Relaxed point defects in Sr3SiO (Pnma)

Each is one defect in a periodic cell, named by the atoms that it adds and removes. Nearby atoms may have rearranged, and its site needn't be the most stable one. Unless it was free, the lattice is the bulk crystal's, which may come from another functional.

One Sr vacancy (O12Si12Sr35), relaxed in r2SCAN+rVV10:
59
Lattice="-7.0991 0 7.1025 -7.0991 10.0459 0 -7.0991 -10.0459 -7.1025" pbc="T T T"
Sr -12.214 -0.257 -5.665
Sr -12.207 -4.754 -5.61
Sr -8.5 -5.114 -5.176
Sr -15.616 0.094 -5.142
Si -6.243 -7.494 -4.51
Sr -10.857 -7.529 -3.963
Sr -10.368 2.5 -3.915
Si -14.059 -2.425 -3.69
O -10.734 -5.051 -3.563
Si -6.943 -2.63 -3.585
O -10.556 -0.043 -3.628
Sr -10.743 -2.545 -3.322
Si -7.85 -7.561 -2.918
Sr -12.698 0.299 -2.164
Sr -5.564 -5.335 -2.147
Sr -12.764 -5.334 -2.005
Sr -5.492 0.277 -2.028
Sr -9.136 -5.052 -1.577
Sr -9.113 0.142 -1.572
Sr -9.116 4.796 -1.567
Sr -16.324 0.127 -1.499
Sr -14.293 -2.492 -0.468
Sr -7.022 -2.506 -0.401
Sr -7.272 7.524 -0.36
O -14.18 -4.836 -0.101
O -7.09 -0.019 -0.058
Si -10.796 2.483 -0.138
O -7.121 5.006 -0.051
O -7.084 -5.004 -0.044
Si -17.609 -2.531 -0.033
Si -10.464 -2.502 -0.025
O -14.214 -0.002 -0.023
Si -3.821 2.524 -0.034
Si -10.549 7.53 -0.012
Sr -7.1 2.502 0.239
Sr -14.102 2.509 0.283
Sr -12.208 -4.689 1.47
Sr -12.182 -0.264 1.468
Sr -5.089 -0.272 1.514
Sr -12.175 5.261 1.49
Sr -8.571 -4.649 1.984
Sr -15.66 -0.418 2.006
Sr -8.628 -0.276 1.976
Sr -8.613 5.27 1.989
Sr -10.595 2.513 3.096
Si -7.225 2.508 3.43
O -10.552 -4.991 3.49
O -10.628 0.023 3.51
Si -14.264 2.509 3.483
O -10.605 5.005 3.51
Si -14.004 7.545 3.49
O -3.61 0.033 3.56
Sr -10.615 7.545 3.798
Sr -10.659 -2.479 3.917
Sr -5.685 0.209 5.059
Sr -12.601 4.833 5.076
Sr -9.03 0.461 5.602
Sr -9.053 4.607 5.592
O -14.207 9.887 7.022

One Sr vacancy (O12Si12Sr35, charge +2), relaxed in r2SCAN+rVV10:
59
Lattice="-7.0991 0 7.1025 -7.0991 10.0459 0 -7.0991 -10.0459 -7.1025" pbc="T T T"
Sr -12.262 -0.258 -5.606
Sr -12.193 -4.733 -5.493
Sr -8.722 -4.496 -5.214
Sr -15.708 -0.333 -5.072
Sr -10.644 2.576 -4.08
Sr -10.461 -7.534 -3.883
Si -14.05 -2.58 -3.656
Si -6.913 -2.578 -3.551
O -17.694 -0.004 -3.56
O -10.591 -4.99 -3.52
O -10.647 5.005 -3.547
O -11.034 0.154 -3.388
Si -13.992 2.183 -3.431
Sr -10.917 -2.441 -2.974
Si -12.554 0.412 -2.448
Sr -5.647 0.218 -2.073
Sr -12.617 -5.399 -1.984
Sr -5.524 -5.186 -2.002
Sr -8.983 4.815 -1.64
Sr -9.075 -5.199 -1.535
Sr -16.091 0.181 -1.511
Sr -9.364 0.401 -1.331
Sr -14.007 -2.327 -0.521
Sr -7.172 -2.472 -0.38
Sr -7.102 7.528 -0.379
Si -10.78 -7.528 -0.122
O -14.172 -4.965 -0.011
Si -17.638 -2.491 0.026
O -7.164 0.026 0.007
Si -3.598 2.525 -0.002
O -14.142 4.967 -0.02
O -7.078 5.005 0.007
Si -10.521 7.452 0.014
Si -10.389 -2.547 0.156
Sr -14.167 2.396 0.247
O -14.412 -0.029 0.301
Sr -14.227 -7.515 0.351
Sr -6.866 2.506 0.396
Sr -12.217 -0.278 1.434
Sr -12.227 -4.691 1.537
Sr -5.046 -0.273 1.534
Sr -12.293 5.37 1.651
Sr -15.751 5.245 1.961
Sr -8.671 5.311 1.958
Sr -15.804 -0.355 2.129
Sr -8.562 -0.346 2.097
Sr -10.528 2.503 3.323
O -10.669 0.012 3.523
Si -14.43 2.51 3.622
Si -7.257 2.497 3.562
O -10.638 5.018 3.55
Si -14.041 7.464 3.569
Sr -10.709 -2.495 3.867
Sr -10.728 7.543 3.956
Sr -5.496 0.296 5.101
Sr -12.579 4.73 5.163
Sr -9.031 4.881 5.541
Sr -9.117 0.204 5.591
O -7.108 0.005 7.092

One Sr vacancy (O12Si12Sr35, charge +1, atomic moments summing to 0.4 μB), loosely relaxed in r2SCAN+rVV10:
59
Lattice="-7.0991 0 7.1025 -7.0991 10.0459 0 -7.0991 -10.0459 -7.1025" pbc="T T T"
O -14.171 -0.008 -7.019
Sr -12.248 -4.79 -5.434
Sr -8.716 -4.695 -5.213
Sr -12.512 -0.13 -4.957
Sr -10.383 2.481 -4.13
Sr -10.609 -7.579 -3.873
Si -7.187 -7.391 -3.655
Si -14.203 -2.637 -3.652
O -10.468 -0.102 -3.652
Si -6.88 -2.655 -3.61
O -10.643 -5.022 -3.537
O -17.668 -0.03 -3.539
Sr -10.862 -2.481 -3.076
Si -12.764 1.736 -2.178
Sr -12.592 -5.395 -1.968
Sr -5.605 0.182 -1.965
Sr -5.415 -5.172 -1.898
Sr -15.682 0.223 -1.8
Sr -9.004 -5.235 -1.653
Sr -19.384 0.159 -1.653
Sr -8.858 4.918 -1.744
Sr -9.683 0.441 -1.501
Sr -13.982 -2.436 -0.505
Sr -7.233 -2.447 -0.477
Si -10.688 -7.496 -0.158
Sr -6.961 7.538 -0.198
O -14.159 -5.014 -0.041
Si -17.725 -2.596 0.01
O -7.128 -0.006 0.048
Si -3.561 2.421 -0.045
O -14.179 5.024 0.009
O -7.071 4.983 0.018
Si -10.585 7.409 0.01
Si -10.497 -2.496 0.109
Sr -14.228 -7.567 0.227
O -14.332 -0.071 0.212
Sr -6.867 2.465 0.308
Sr -14.378 2.43 0.458
Sr -12.262 -4.83 1.602
Sr -12.347 -0.282 1.575
Sr -5.252 -0.338 1.736
Sr -12.392 5.39 1.747
Sr -8.894 9.677 1.754
Sr -8.731 -4.661 1.873
Sr -15.901 -0.651 1.89
Sr -8.726 5.208 1.904
Sr -8.673 -0.343 1.981
O -10.672 -0.016 3.543
Sr -10.606 2.478 3.452
O -17.687 4.99 3.526
Si -7.196 2.406 3.553
Si -14.247 2.579 3.642
O -10.638 4.99 3.554
Si -14.113 7.505 3.649
Sr -10.744 -2.512 3.869
Sr -10.563 7.523 3.949
Sr -12.491 4.825 5.249
Sr -8.911 0.115 5.413
Sr -8.987 4.862 5.498
